Relaxed crystal structures

GdCu18In8Ga9O36 (P-3m1), relaxed in r2SCAN:
{"group": "P-3m1", "cell": {"a": 9.442, "c": 11.553}, "sites": [["Gd", "1a", 0, 0, 0], ["In", "6g", 0.3358, 0, 0], ["In", "2d", "1/3", "2/3", 0.0003], ["Ga", "1b", 0, 0, 0.5], ["Ga", "6h", 0.3337, 0, 0.5], ["Ga", "2d", "1/3", "2/3", 0.5008], ["Cu", "6i", 0.1174, 0.8826, 0.26], ["Cu", "6i", 0.4439, 0.5561, 0.2587], ["Cu", "6i", 0.7772, 0.2228, 0.2582], ["O", "6i", 0.1173, 0.8827, 0.102], ["O", "6i", 0.4441, 0.5559, 0.0993], ["O", "6i", 0.7778, 0.2222, 0.0991], ["O", "6i", 0.1115, 0.8885, 0.4187], ["O", "6i", 0.4444, 0.5556, 0.4182], ["O", "6i", 0.7776, 0.2224, 0.4176]]}

GdCu18In9Ga8O36 (P-3m1), relaxed in r2SCAN:
{"group": "P-3m1", "cell": {"a": 9.511, "c": 11.525}, "sites": [["In", "1a", 0, 0, 0], ["In", "6g", 0.3336, 0, 0], ["In", "2d", "1/3", "2/3", 0.003], ["Gd", "1b", 0, 0, 0.5], ["Ga", "6h", 0.3408, 0, 0.5], ["Ga", "2d", "1/3", "2/3", 0.5053], ["Cu", "6i", 0.121, 0.879, 0.2567], ["Cu", "6i", 0.444, 0.556, 0.2588], ["Cu", "6i", 0.7753, 0.2247, 0.2554], ["O", "6i", 0.1113, 0.8887, 0.0978], ["O", "6i", 0.4449, 0.5551, 0.0992], ["O", "6i", 0.7772, 0.2228, 0.0962], ["O", "6i", 0.1262, 0.8738, 0.4153], ["O", "6i", 0.4438, 0.5562, 0.4191], ["O", "6i", 0.776, 0.224, 0.414]]}

EuCu18In9Ga7HfO36 (P3m1), relaxed in r2SCAN:
{"group": "P3m1", "cell": {"a": 9.588, "c": 11.531}, "sites": [["In", "1a", 0, 0, 0], ["In", "6e", 0.3336, 0.0002, -0.0003], ["In", "1b", "1/3", "2/3", 0.0065], ["In", "1c", "2/3", "1/3", 0.9933], ["Eu", "1a", 0, 0, 0.4985], ["Ga", "6e", 0.3424, 0.008, 0.4974], ["Hf", "1b", "1/3", "2/3", 0.5122], ["Ga", "1c", "2/3", "1/3", 0.4952], ["Cu", "3d", 0.1235, 0.8765, 0.2562], ["Cu", "3d", 0.4467, 0.5533, 0.2586], ["Cu", "3d", 0.7738, 0.2262, 0.2524], ["Cu", "3d", 0.8765, 0.1235, 0.7434], ["Cu", "3d", 0.5565, 0.4435, 0.7401], ["Cu", "3d", 0.2241, 0.7759, 0.7478], ["O", "3d", 0.1114, 0.8886, 0.0975], ["O", "3d", 0.4457, 0.5543, 0.0993], ["O", "3d", 0.7764, 0.2236, 0.0938], ["O", "3d", 0.8887, 0.1113, 0.902], ["O", "3d", 0.5544, 0.4456, 0.8997], ["O", "3d", 0.2235, 0.7765, 0.9062], ["O", "3d", 0.131, 0.869, 0.4149], ["O", "3d", 0.4476, 0.5524, 0.4194], ["O", "3d", 0.775, 0.225, 0.4113], ["O", "3d", 0.8701, 0.1299, 0.5843], ["O", "3d", 0.5569, 0.4431, 0.5793], ["O", "3d", 0.2209, 0.7791, 0.5898]]}

Cu18In9Ga8CmO36 (P-3m1), relaxed in r2SCAN:
{"group": "P-3m1", "cell": {"a": 9.528, "c": 11.523}, "sites": [["In", "1a", 0, 0, 0], ["In", "6g", 0.3336, 0, 0], ["In", "2d", "1/3", "2/3", 0.0034], ["Cm", "1b", 0, 0, 0.5], ["Ga", "6h", 0.3417, 0, 0.5], ["Ga", "2d", "1/3", "2/3", 0.5059], ["Cu", "6i", 0.1221, 0.8779, 0.2562], ["Cu", "6i", 0.4439, 0.5561, 0.2589], ["Cu", "6i", 0.7751, 0.2249, 0.2549], ["O", "6i", 0.1113, 0.8887, 0.0975], ["O", "6i", 0.445, 0.555, 0.0992], ["O", "6i", 0.7771, 0.2229, 0.0958], ["O", "6i", 0.1283, 0.8717, 0.4147], ["O", "6i", 0.4438, 0.5562, 0.4192], ["O", "6i", 0.7758, 0.2242, 0.4135]]}

Cu18MnIn9Ga7HfO36 (P3m1), relaxed in r2SCAN:
{"group": "P3m1", "cell": {"a": 9.504, "c": 11.527}, "sites": [["In", "1a", 0, 0, 0], ["In", "6e", 0.3334, 0.0003, -0.0006], ["In", "1b", "1/3", "2/3", 0.0038], ["In", "1c", "2/3", "1/3", 0.9945], ["Mn", "1a", 0, 0, 0.4984], ["Ga", "6e", 0.3352, 0.0068, 0.4983], ["Hf", "1b", "1/3", "2/3", 0.5053], ["Ga", "1c", "2/3", "1/3", 0.4973], ["Cu", "3d", 0.1178, 0.8822, 0.2576], ["Cu", "3d", 0.4473, 0.5527, 0.2578], ["Cu", "3d", 0.7752, 0.2248, 0.2542], ["Cu", "3d", 0.8827, 0.1173, 0.7416], ["Cu", "3d", 0.556, 0.444, 0.7398], ["Cu", "3d", 0.2217, 0.7783, 0.7454], ["O", "3d", 0.1112, 0.8888, 0.098], ["O", "3d", 0.4454, 0.5546, 0.0985], ["O", "3d", 0.7768, 0.2232, 0.0951], ["O", "3d", 0.889, 0.111, 0.9012], ["O", "3d", 0.5546, 0.4454, 0.8995], ["O", "3d", 0.223, 0.777, 0.9041], ["O", "3d", 0.1221, 0.8779, 0.4163], ["O", "3d", 0.4479, 0.5521, 0.4177], ["O", "3d", 0.7759, 0.2241, 0.4131], ["O", "3d", 0.8792, 0.1208, 0.5826], ["O", "3d", 0.5561, 0.4439, 0.5798], ["O", "3d", 0.22, 0.78, 0.5872]]}

GdCu18In9Ga8O36 (P-3m1), relaxed in r2SCANh:
{"group": "P-3m1", "cell": {"a": 9.49, "c": 11.498}, "sites": [["In", "1a", 0, 0, 0], ["In", "6g", 0.3336, 0, 0], ["In", "2d", "1/3", "2/3", 0.003], ["Gd", "1b", 0, 0, 0.5], ["Ga", "6h", 0.3408, 0, 0.5], ["Ga", "2d", "1/3", "2/3", 0.5055], ["Cu", "6i", 0.1204, 0.8796, 0.2565], ["Cu", "6i", 0.4441, 0.5559, 0.2588], ["Cu", "6i", 0.7756, 0.2244, 0.2553], ["O", "6i", 0.1112, 0.8888, 0.0974], ["O", "6i", 0.4449, 0.5551, 0.0989], ["O", "6i", 0.7772, 0.2228, 0.0959], ["O", "6i", 0.1262, 0.8738, 0.4153], ["O", "6i", 0.4439, 0.5561, 0.4193], ["O", "6i", 0.7759, 0.2241, 0.4141]]}

GdCu18In9Ga8O36 (P3m1), relaxed in r2SCAN:
{"group": "P3m1", "cell": {"a": 9.503, "c": 11.516}, "sites": [["Gd", "1a", 0, 0, -0.0224], ["In", "6e", 0.3354, 0.9962, 0.0033], ["Ga", "1b", "1/3", "2/3", -0.0017], ["In", "1c", "2/3", "1/3", -0.0008], ["Ga", "1a", 0, 0, 0.4999], ["Ga", "6e", 0.329, -0.0007, 0.4995], ["In", "1b", "1/3", "2/3", 0.4999], ["In", "1c", "2/3", "1/3", 0.5037], ["Cu", "3d", 0.1118, 0.8882, 0.2561], ["Cu", "3d", 0.4406, 0.5594, 0.2546], ["Cu", "3d", 0.7823, 0.2177, 0.2576], ["Cu", "3d", 0.8809, 0.1191, 0.7402], ["Cu", "3d", 0.5489, 0.4511, 0.7453], ["Cu", "3d", 0.2238, 0.7762, 0.7461], ["O", "3d", 0.112, 0.888, 0.097], ["O", "3d", 0.4346, 0.5654, 0.0947], ["O", "3d", 0.7778, 0.2222, 0.0989], ["O", "3d", 0.8771, 0.1229, 0.8978], ["O", "3d", 0.5547, 0.4453, 0.9046], ["O", "3d", 0.2303, 0.7697, 0.9065], ["O", "3d", 0.1103, 0.8897, 0.416], ["O", "3d", 0.4516, 0.5484, 0.4134], ["O", "3d", 0.7854, 0.2146, 0.417], ["O", "3d", 0.89, 0.11, 0.5821], ["O", "3d", 0.547, 0.453, 0.5862], ["O", "3d", 0.2141, 0.7859, 0.5855]]}

GdCu18In9Ga8O36 (P1), relaxed in r2SCAN:
{"group": "P1", "cell": {"a": 9.504, "b": 9.517, "c": 11.489, "alpha": 89.77, "beta": 89.98, "gamma": 60.05}, "sites": [["Gd", "1a", 0.0002, -0.0005, 0.0041], ["Cu", "1a", 0.0896, 0.4563, 0.2473], ["Cu", "1a", 0.1023, 0.143, 0.2485], ["Cu", "1a", 0.1151, 0.7499, 0.2469], ["Cu", "1a", 0.1981, 0.2378, 0.7464], ["Cu", "1a", 0.2052, 0.5686, 0.7479], ["Cu", "1a", 0.236, 0.8699, 0.7484], ["Cu", "1a", 0.4516, 0.4479, 0.244], ["Cu", "1a", 0.4559, 0.7624, 0.2474], ["Cu", "1a", 0.4577, 0.1058, 0.249], ["Cu", "1a", 0.5607, 0.5574, 0.7486], ["Cu", "1a", 0.5671, 0.2173, 0.7469], ["Cu", "1a", 0.5714, 0.8766, 0.743], ["Cu", "1a", 0.7546, 0.1251, 0.2491], ["Cu", "1a", 0.7862, 0.4445, 0.2482], ["Cu", "1a", 0.7909, 0.768, 0.2499], ["Cu", "1a", 0.8852, 0.2474, 0.749], ["Cu", "1a", 0.8888, 0.8635, 0.7449], ["Cu", "1a", 0.8965, 0.5529, 0.7458], ["In", "1a", 0.3305, 0.3329, 0.498], ["In", "1a", 0.3304, 0.3392, 0.9967], ["In", "1a", 0.332, 0.0001, 0.9962], ["In", "1a", 0.3345, 0.6654, 0.4967], ["In", "1a", 0.3376, 0.9995, 0.4963], ["In", "1a", 0.6695, 0.9998, 0.9954], ["In", "1a", 0.6713, 0.3328, 0.4997], ["In", "1a", 0.6706, 0.6613, 0.9983], ["In", "1a", 0.9969, 0.9996, 0.4966], ["Ga", "1a", 0.0049, 0.6588, 0.9972], ["Ga", "1a", 0.3371, 0.6586, 0.9972], ["Ga", "1a", 0.6645, 0.3416, 0.996], ["Ga", "1a", 0.6727, 0.9898, 0.4979], ["Ga", "1a", 0.6761, 0.6652, 0.4967], ["Ga", "1a", 0.9933, 0.6654, 0.4966], ["Ga", "1a", 0.9951, 0.3422, 0.9967], ["Ga", "1a", 0.9959, 0.3422, 0.4972], ["O", "1a", 0.0946, 0.4538, 0.4086], ["O", "1a", 0.0959, 0.4522, 0.0859], ["O", "1a", 0.1016, 0.1306, 0.4068], ["O", "1a", 0.1016, 0.7677, 0.406], ["O", "1a", 0.1064, 0.1395, 0.09], ["O", "1a", 0.1269, 0.7461, 0.0881], ["O", "1a", 0.2035, 0.5638, 0.588], ["O", "1a", 0.2043, 0.2314, 0.5869], ["O", "1a", 0.204, 0.2327, 0.9055], ["O", "1a", 0.2157, 0.5682, 0.9079], ["O", "1a", 0.2227, 0.8888, 0.5895], ["O", "1a", 0.241, 0.8628, 0.9068], ["O", "1a", 0.4369, 0.7685, 0.0888], ["O", "1a", 0.4451, 0.1116, 0.0901], ["O", "1a", 0.4468, 0.4421, 0.4039], ["O", "1a", 0.4528, 0.4516, 0.084], ["O", "1a", 0.464, 0.1012, 0.4082], ["O", "1a", 0.4652, 0.7676, 0.4064], ["O", "1a", 0.5494, 0.5492, 0.9086], ["O", "1a", 0.5571, 0.8871, 0.9022], ["O", "1a", 0.5644, 0.2321, 0.9053], ["O", "1a", 0.5656, 0.2026, 0.5889], ["O", "1a", 0.5667, 0.5642, 0.5888], ["O", "1a", 0.5744, 0.8772, 0.5834], ["O", "1a", 0.7547, 0.1394, 0.0906], ["O", "1a", 0.7691, 0.1019, 0.408], ["O", "1a", 0.7805, 0.7743, 0.4106], ["O", "1a", 0.7848, 0.4325, 0.0873], ["O", "1a", 0.7858, 0.4533, 0.4092], ["O", "1a", 0.7962, 0.7692, 0.0895], ["O", "1a", 0.876, 0.2497, 0.9085], ["O", "1a", 0.883, 0.8773, 0.5845], ["O", "1a", 0.8892, 0.5563, 0.5838], ["O", "1a", 0.897, 0.8631, 0.9045], ["O", "1a", 0.8989, 0.2311, 0.5888], ["O", "1a", 0.9034, 0.5493, 0.9077]]}
